Relaxed structures from a DFT study of gaseous BMe2(OAc); name: (acetato)dimethylborane

They can include metastable forms and fragments. An ion may have rearranged or come apart. Learned potentials proposed many of the starting structures.

The neutral form of BMe2(OAc) (1 B, 4 C, 9 H and 2 O atoms, singlet), relaxed in ωB97X-D3(BJ):
16
pbc="F F F"
B -0.646 -0.154 0.353
C -1.259 0.874 1.388
H -1.364 0.406 2.381
H -0.646 1.782 1.507
H -2.267 1.187 1.07
C -1.353 -1.529 0.021
H -1.464 -2.137 0.934
H -0.801 -2.131 -0.718
H -2.367 -1.357 -0.376
O 0.959 -0.333 0.555
C 1.051 0.288 -0.553
C 2.33 0.587 -1.256
O -0.107 0.588 -0.991
H 3.145 0.695 -0.529
H 2.564 -0.258 -1.922
H 2.223 1.493 -1.866

The cation of BMe2(OAc) (1 B, 4 C, 9 H and 2 O atoms, charge +1, doublet), relaxed in ωB97X-D3(BJ):
16
pbc="F F F"
B -0.48 -0.129 0.257
C -1.552 0.783 1.155
H -1.586 0.454 2.199
H -0.99 1.734 1.037
H -2.542 0.834 0.69
C -1.286 -1.576 0.358
H -1.369 -1.939 1.387
H -0.534 -2.155 -0.218
H -2.251 -1.54 -0.159
O -0.056 0.38 -1.103
C 1.136 0.347 -0.598
C 2.395 0.681 -1.274
O 0.989 -0.075 0.618
H 2.774 -0.247 -1.738
H 2.215 1.418 -2.067
H 3.137 1.03 -0.543

The anion of BMe2(OAc) (1 B, 4 C, 9 H and 2 O atoms, charge -1, doublet), relaxed in ωB97X-D3(BJ):
16
pbc="F F F"
B -0.317 -0.534 -0.193
C 0.87 -1.639 -0.122
H 1.047 -2.102 -1.112
H 1.821 -1.188 0.213
H 0.617 -2.455 0.582
C -1.752 -1.114 -0.677
H -1.69 -1.554 -1.691
H -2.119 -1.907 0.002
H -2.514 -0.314 -0.703
O 0.108 0.752 -0.938
C -0.101 1.381 0.263
C 0.911 2.393 0.732
O -0.405 0.328 1.087
H 1.025 3.196 -0.015
H 1.906 1.917 0.884
H 0.593 2.839 1.688

The neutral form of BMe(OAc) (1 B, 3 C, 6 H and 2 O atoms, doublet), relaxed in ωB97X-D3(BJ):
12
pbc="F F F"
B -0.163 0.744 -0.386
C 0.034 2.215 -0.84
H -0.78 2.502 -1.514
H 0.019 2.901 0.009
H 0.971 2.34 -1.388
O 0.212 -0.476 -0.969
C -0.466 -1.034 0.121
C 0.132 -2.136 0.911
O -0.811 0.181 0.724
H 0.32 -2.993 0.263
H -0.551 -2.429 1.708
H 1.083 -1.815 1.36

The cation of BMe(OAc) (1 B, 3 C, 6 H and 2 O atoms, charge +1, singlet), relaxed in ωB97X-D3(BJ):
12
pbc="F F F"
B -0.062 0.847 -0.361
C -0.134 2.224 -0.973
H -1.054 2.363 -1.545
H -0.022 3.009 -0.223
H 0.704 2.32 -1.68
O 0.555 0.258 0.835
C 0.057 -0.855 0.366
C 0.132 -2.182 0.953
O -0.544 -0.492 -0.733
H 1.067 -2.293 1.505
H -0.001 -2.944 0.185
H -0.698 -2.254 1.671

The anion of BMe(OAc) (1 B, 3 C, 6 H and 2 O atoms, charge -1, singlet), relaxed in ωB97X-D3(BJ):
12
pbc="F F F"
B -0.215 0.621 -0.363
C 0.09 2.126 -0.769
H -0.71 2.516 -1.412
H 0.148 2.775 0.111
H 1.027 2.209 -1.328
O 0.071 -0.53 -1.047
C -0.803 -1.207 0.002
C 0.156 -2.005 0.864
O -0.937 0.143 0.698
H 0.483 -2.896 0.316
H -0.36 -2.335 1.773
H 1.051 -1.418 1.156
